Relaxed structures from a DFT study of interstitial H near the interface of pseudomorphic Si0.5Ge0.5 on Si(001)

They can include metastable forms and reference structures, such as a clean host or a free molecule. Learned potentials proposed many of the starting structures, and made any amorphous part.

A periodic cell (Ge60HSi180, net moment 1 μB), relaxed in HSE06:
241
Lattice="12.174 0 0 0 12.174 0 0 0 33.1968" pbc="T T T"
Ge 7.909 0.583 0.688
Si 11.591 1.805 0.677
Si 3.052 3.011 0.724
Si 6.673 4.257 0.667
Ge 10.345 5.463 0.664
Ge 1.837 6.662 0.711
Si 5.462 7.964 0.68
Ge 9.116 9.155 0.698
Ge 0.631 10.31 0.691
Si 4.273 11.565 0.728
Ge 6.065 6.105 2.039
Ge 0.024 0.007 2.119
Si 3.657 1.201 2.109
Ge 7.245 2.439 2.103
Ge 10.997 3.618 2.096
Si 2.422 4.804 2.101
Ge 9.788 7.31 2.126
Si 1.237 8.499 2.109
Si 4.901 9.755 2.098
Si 8.479 10.949 2.129
Si 1.868 0.614 3.51
Si 5.445 1.782 3.519
Ge 9.125 3.021 3.513
Si 0.638 4.243 3.503
Ge 4.229 5.47 3.497
Ge 7.887 6.727 3.509
Si 11.649 7.884 3.496
Ge 3.058 9.149 3.503
Si 6.689 10.351 3.519
Ge 10.31 11.539 3.519
Si 0.052 6.069 4.843
Ge 1.223 2.422 4.942
Ge 4.862 3.614 4.944
Ge 8.473 4.862 4.933
Si 3.642 7.304 4.895
Si 7.299 8.546 4.909
Ge 10.997 9.672 4.921
Si 2.473 11.008 4.897
Si 6.083 12.161 4.902
Ge 9.726 1.198 4.999
Ge 10.411 5.445 6.245
Si 7.853 0.589 6.331
Ge 1.843 6.657 6.311
Ge 5.468 7.901 6.283
Ge 0.653 10.425 6.326
Si 4.267 11.596 6.278
Si 11.579 1.804 6.378
Si 3.034 3.055 6.365
Si 6.686 4.207 6.357
Ge 9.147 9.012 6.357
Ge 3.656 1.216 7.745
Si 7.263 2.397 7.719
Si 10.987 3.635 7.692
Si 2.456 4.846 7.75
Ge 6.059 6.048 7.747
Ge 1.226 8.54 7.726
Ge 4.859 9.78 7.701
Ge 8.566 10.948 7.733
Si 0.012 0.035 7.787
Si 9.803 7.052 7.947
H 10.22 5.766 8.79
Si 5.478 1.877 9.149
Ge 9.121 3.052 9.065
Ge 0.607 4.262 9.147
Si 10.38 11.571 9.145
Si 1.816 0.633 9.163
Si 4.231 5.444 9.157
Si 7.842 6.714 9.166
Ge 11.588 7.976 9.225
Ge 3.044 9.163 9.187
Ge 6.696 10.389 9.158
Ge 9.729 1.214 10.543
Si 4.824 3.646 10.544
Ge 8.47 4.885 10.531
Si 2.4 11.013 10.539
Ge 6.103 0.082 10.583
Si 1.252 2.435 10.567
Si 0.046 6.106 10.57
Ge 3.655 7.267 10.59
Ge 7.285 8.529 10.589
Si 10.915 9.801 10.579
Ge 10.358 5.512 11.927
Si 7.935 0.634 12.011
Ge 11.597 1.818 11.97
Si 3.04 3.056 11.959
Ge 6.649 4.209 11.98
Si 1.825 6.632 11.987
Si 5.475 7.89 11.989
Si 9.12 9.195 11.966
Ge 0.592 10.385 11.955
Ge 4.212 11.612 11.958
Ge 1.217 8.49 13.346
Si 3.64 1.269 13.357
Si 7.323 2.42 13.397
Ge 10.95 3.674 13.401
Si 2.439 4.848 13.379
Ge 6.05 6.079 13.424
Ge 9.687 7.348 13.368
Ge 4.875 9.736 13.355
Si 8.558 10.993 13.358
Si 12.156 12.171 13.399
Ge 1.825 0.63 14.755
Ge 5.471 1.832 14.789
Si 9.097 3.074 14.78
Si 0.631 4.282 14.762
Si 4.211 5.455 14.811
Si 7.904 6.67 14.796
Ge 11.537 7.957 14.808
Ge 3.054 9.084 14.808
Ge 6.732 10.388 14.774
Si 10.352 11.568 14.762
Si 6.077 0.006 16.207
Ge 9.721 1.228 16.164
Ge 1.215 2.479 16.201
Si 4.863 3.675 16.19
Si 8.512 4.871 16.172
Ge 0.008 6.077 16.198
Si 3.65 7.254 16.208
Ge 7.313 8.501 16.197
Si 10.938 9.796 16.193
Ge 2.436 10.96 16.212
Si 6.691 4.273 17.544
Si 7.885 0.607 17.571
Si 11.55 1.837 17.584
Si 3.075 3.063 17.581
Si 10.318 5.461 17.564
Si 1.843 6.701 17.593
Si 5.453 7.896 17.573
Si 9.152 9.147 17.576
Si 0.574 10.36 17.58
Si 4.284 11.572 17.587
Si 12.163 0.013 18.937
Si 3.659 1.226 18.934
Si 7.294 2.446 18.916
Si 10.939 3.655 18.938
Si 2.443 4.873 18.946
Si 6.087 6.084 18.929
Si 9.745 7.305 18.92
Si 1.208 8.531 18.929
Si 4.865 9.732 18.931
Si 8.513 10.962 18.931
Si 1.825 0.615 20.285
Si 5.48 1.835 20.292
Si 9.116 3.044 20.29
Si 0.603 4.262 20.286
Si 4.267 5.48 20.299
Si 7.915 6.701 20.281
Si 11.565 7.906 20.289
Si 3.035 9.138 20.288
Si 6.692 10.341 20.289
Si 10.337 11.572 20.292
Si 6.085 0 21.642
Si 1.213 2.437 21.646
Si 8.518 4.875 21.645
Si 0.001 6.085 21.65
Si 3.65 7.31 21.646
Si 7.305 8.52 21.648
Si 10.951 9.738 21.641
Si 2.431 10.963 21.647
Si 9.729 1.22 21.651
Si 4.871 3.655 21.656
Si 7.907 0.605 23.008
Si 11.56 1.827 23.004
Si 3.039 3.045 23.005
Si 6.697 4.264 23.01
Si 10.346 5.477 23.004
Si 1.827 6.696 23.006
Si 5.477 7.914 23.005
Si 9.13 9.128 23.006
Si 0.603 10.349 23.001
Si 4.259 11.568 23.002
Si 12.169 0 24.362
Si 3.65 1.218 24.361
Si 7.304 2.434 24.364
Si 10.955 3.652 24.364
Si 2.434 4.869 24.364
Si 6.085 6.088 24.366
Si 9.739 7.302 24.364
Si 1.214 8.523 24.361
Si 4.868 9.74 24.36
Si 8.52 10.953 24.364
Si 1.823 0.61 25.717
Si 5.477 1.824 25.718
Si 9.132 3.038 25.723
Si 0.607 4.263 25.722
Si 4.26 5.474 25.721
Si 7.914 6.691 25.723
Si 11.564 7.912 25.723
Si 3.042 9.13 25.716
Si 6.693 10.343 25.72
Si 10.345 11.563 25.723
Si 9.74 1.214 27.084
Si 1.218 2.436 27.078
Si 4.872 3.648 27.079
Si 8.522 4.862 27.082
Si -0.001 6.087 27.084
Si 3.647 7.301 27.074
Si 7.303 8.517 27.079
Si 10.954 9.738 27.082
Si 2.434 10.957 27.072
Si 6.085 12.171 27.075
Si 7.909 0.603 28.435
Si 11.571 1.823 28.439
Si 3.046 3.043 28.436
Si 6.697 4.25 28.441
Si 10.348 5.472 28.441
Si 1.826 6.696 28.441
Si 5.475 7.902 28.43
Si 9.126 9.127 28.44
Si 0.612 10.349 28.432
Si 4.259 11.562 28.431
Si 0.015 -0.001 29.796
Si 3.652 1.214 29.791
Si 7.301 2.421 29.802
Si 10.962 3.645 29.8
Si 2.441 4.868 29.797
Si 6.081 6.076 29.792
Si 9.73 7.297 29.796
Si 1.218 8.528 29.793
Si 4.868 9.729 29.78
Si 8.518 10.956 29.797
Si 11.562 7.912 31.141
Si 3.05 9.13 31.15
Si 6.684 10.341 31.144
Si 10.357 11.567 31.142
Si 1.842 0.601 31.165
Si 5.468 1.819 31.16
Si 9.133 3.028 31.154
Si 0.622 4.245 31.155
Si 4.263 5.473 31.164
Si 7.899 6.688 31.153
Si 9.77 1.211 32.514
Si 1.239 2.425 32.531
Si 4.85 3.639 32.528
Si 8.485 4.846 32.498
Si 0.008 6.084 32.48
Si 3.669 7.314 32.511
Si 7.278 8.517 32.504
Si 10.956 9.741 32.49
Si 2.481 10.955 32.522
Si 6.056 12.154 32.507

A periodic cell (Ge60HSi180, charge -1), relaxed in HSE06:
241
Lattice="12.174 0 0 0 12.174 0 0 0 33.1968" pbc="T T T"
Ge 7.907 0.588 0.689
Si 11.591 1.815 0.677
Si 3.052 3.018 0.724
Si 6.672 4.267 0.673
Ge 10.343 5.471 0.671
Ge 1.833 6.671 0.718
Si 5.46 7.97 0.685
Ge 9.115 9.162 0.707
Ge 0.628 10.317 0.697
Si 4.269 11.571 0.728
Ge 0.017 0.018 2.121
Si 3.655 1.208 2.111
Ge 7.246 2.446 2.103
Ge 10.995 3.624 2.101
Si 2.424 4.809 2.103
Ge 6.072 6.117 2.05
Ge 9.786 7.317 2.136
Si 1.227 8.504 2.12
Si 4.898 9.765 2.1
Si 8.477 10.961 2.134
Si 1.865 0.619 3.511
Si 5.444 1.789 3.52
Ge 9.12 3.03 3.519
Si 0.64 4.251 3.506
Ge 4.229 5.478 3.5
Ge 7.886 6.753 3.528
Si 11.638 7.902 3.515
Ge 3.055 9.154 3.505
Si 6.686 10.351 3.521
Ge 10.316 11.536 3.526
Si 0.044 6.07 4.843
Ge 1.218 2.425 4.945
Ge 4.867 3.621 4.945
Ge 8.484 4.876 4.934
Si 3.644 7.312 4.901
Si 7.339 8.587 4.93
Ge 10.935 9.671 4.945
Si 2.464 11.01 4.9
Si 6.084 12.168 4.899
Ge 9.724 1.203 4.997
Si 7.851 0.595 6.336
Ge 10.419 5.441 6.258
Ge 1.839 6.66 6.311
Ge 5.485 7.917 6.267
Ge 0.631 10.42 6.31
Si 4.266 11.598 6.274
Si 11.574 1.807 6.386
Si 3.035 3.058 6.361
Si 6.692 4.223 6.358
Ge 9.174 8.886 6.454
Ge 3.655 1.217 7.742
Si 7.261 2.405 7.712
Si 10.984 3.635 7.709
Si 2.458 4.846 7.748
Ge 6.063 6.066 7.744
Ge 1.22 8.547 7.723
Ge 4.868 9.783 7.698
Ge 8.577 10.928 7.678
Si 0.008 0.028 7.78
Si 9.855 6.906 8.032
H 10.295 5.641 8.931
Si 5.479 1.877 9.144
Ge 9.118 3.035 9.069
Ge 0.616 4.249 9.149
Si 4.236 5.446 9.148
Ge 6.72 10.395 9.135
Si 10.366 11.56 9.126
Si 1.813 0.625 9.157
Si 7.852 6.701 9.167
Ge 11.591 7.968 9.221
Ge 3.049 9.16 9.174
Ge 9.724 1.195 10.535
Si 4.824 3.646 10.539
Ge 8.473 4.869 10.528
Si 2.401 11.005 10.531
Ge 6.108 0.075 10.571
Si 1.259 2.425 10.564
Si 0.044 6.095 10.558
Ge 3.653 7.265 10.584
Ge 7.287 8.527 10.573
Si 10.915 9.796 10.562
Ge 10.36 5.502 11.92
Ge 0.587 10.383 11.945
Ge 4.214 11.61 11.947
Si 7.934 0.626 12.009
Ge 11.593 1.813 11.96
Si 3.042 3.052 11.957
Ge 6.651 4.204 11.978
Si 1.821 6.624 11.979
Si 5.479 7.891 11.978
Si 9.121 9.191 11.954
Ge 1.216 8.487 13.335
Ge 4.875 9.733 13.346
Si 3.644 1.264 13.352
Si 7.322 2.414 13.394
Ge 10.951 3.67 13.398
Si 2.441 4.847 13.374
Ge 6.048 6.077 13.416
Ge 9.688 7.342 13.357
Si 8.558 10.985 13.353
Si 12.156 12.169 13.391
Ge 1.825 0.627 14.748
Ge 5.473 1.826 14.788
Si 9.098 3.069 14.776
Si 0.632 4.278 14.757
Si 4.212 5.453 14.806
Si 7.904 6.667 14.787
Ge 11.536 7.954 14.798
Ge 3.053 9.082 14.799
Ge 6.732 10.383 14.768
Si 10.352 11.563 14.756
Si 6.077 0 16.204
Ge 9.72 1.224 16.16
Ge 1.217 2.476 16.197
Si 4.864 3.673 16.186
Si 8.512 4.868 16.166
Ge 0.008 6.075 16.191
Si 3.649 7.253 16.203
Ge 7.312 8.496 16.192
Si 10.939 9.792 16.188
Ge 2.435 10.957 16.206
Si 6.692 4.272 17.54
Si 7.885 0.604 17.568
Si 11.55 1.835 17.579
Si 3.076 3.061 17.578
Si 10.318 5.46 17.558
Si 1.842 6.7 17.588
Si 5.452 7.894 17.569
Si 9.152 9.145 17.571
Si 0.573 10.359 17.575
Si 4.283 11.569 17.584
Si 12.163 0.011 18.934
Si 3.66 1.224 18.931
Si 7.295 2.445 18.913
Si 10.939 3.654 18.933
Si 2.442 4.873 18.942
Si 6.086 6.082 18.926
Si 9.745 7.303 18.916
Si 1.207 8.53 18.925
Si 4.864 9.73 18.928
Si 8.513 10.959 18.928
Si 1.825 0.615 20.282
Si 5.48 1.835 20.29
Si 9.116 3.044 20.288
Si 0.603 4.262 20.283
Si 4.266 5.48 20.297
Si 7.914 6.701 20.277
Si 11.564 7.906 20.286
Si 3.034 9.138 20.286
Si 6.691 10.34 20.287
Si 10.337 11.572 20.289
Si 6.085 0 21.64
Si 9.729 1.221 21.649
Si 1.212 2.437 21.643
Si 8.517 4.875 21.642
Si 0 6.085 21.648
Si 3.65 7.311 21.644
Si 7.304 8.52 21.646
Si 10.951 9.739 21.639
Si 2.43 10.963 21.645
Si 4.87 3.655 21.655
Si 7.907 0.607 23.006
Si 11.56 1.829 23.002
Si 3.038 3.046 23.003
Si 6.696 4.266 23.008
Si 10.345 5.478 23.003
Si 1.826 6.697 23.004
Si 5.476 7.915 23.003
Si 9.129 9.13 23.004
Si 0.602 10.35 23
Si 4.258 11.57 23.001
Si 12.168 0.002 24.361
Si 3.649 1.22 24.36
Si 7.304 2.436 24.363
Si 10.954 3.654 24.363
Si 2.433 4.871 24.363
Si 6.085 6.09 24.365
Si 9.738 7.304 24.363
Si 1.213 8.525 24.36
Si 4.868 9.742 24.359
Si 8.519 10.955 24.364
Si 1.822 0.613 25.717
Si 5.476 1.828 25.718
Si 9.13 3.042 25.723
Si 0.606 4.266 25.722
Si 4.259 5.478 25.721
Si 7.913 6.695 25.723
Si 11.563 7.915 25.723
Si 3.041 9.133 25.716
Si 6.692 10.346 25.72
Si 10.344 11.566 25.723
Si 6.084 0 27.076
Si 9.739 1.217 27.084
Si 1.217 2.44 27.078
Si 4.87 3.652 27.08
Si 8.521 4.867 27.083
Si 12.172 6.091 27.084
Si 3.646 7.305 27.074
Si 7.302 8.521 27.08
Si 10.953 9.741 27.083
Si 2.433 10.96 27.073
Si 7.908 0.607 28.436
Si 11.569 1.828 28.44
Si 3.044 3.047 28.437
Si 6.696 4.255 28.442
Si 10.346 5.477 28.443
Si 1.825 6.702 28.441
Si 5.473 7.906 28.431
Si 9.124 9.132 28.442
Si 0.61 10.354 28.433
Si 4.258 11.567 28.433
Si 0.012 0.004 29.797
Si 3.651 1.219 29.793
Si 7.301 2.426 29.803
Si 10.96 3.651 29.802
Si 2.44 4.875 29.797
Si 6.079 6.082 29.795
Si 9.729 7.303 29.799
Si 1.216 8.533 29.796
Si 4.866 9.734 29.782
Si 8.517 10.961 29.8
Si 11.56 7.919 31.145
Si 6.682 10.346 31.147
Si 10.355 11.573 31.145
Si 1.839 0.607 31.166
Si 5.467 1.825 31.162
Si 9.131 3.035 31.156
Si 0.621 4.254 31.156
Si 4.26 5.48 31.168
Si 7.897 6.695 31.157
Si 3.048 9.135 31.153
Si 9.768 1.219 32.516
Si 1.238 2.433 32.53
Si 4.851 3.646 32.531
Si 8.485 4.853 32.502
Si 0.006 6.09 32.484
Si 3.667 7.321 32.517
Si 7.277 8.524 32.51
Si 10.953 9.747 32.495
Si 2.476 10.961 32.525
Si 6.055 12.16 32.509
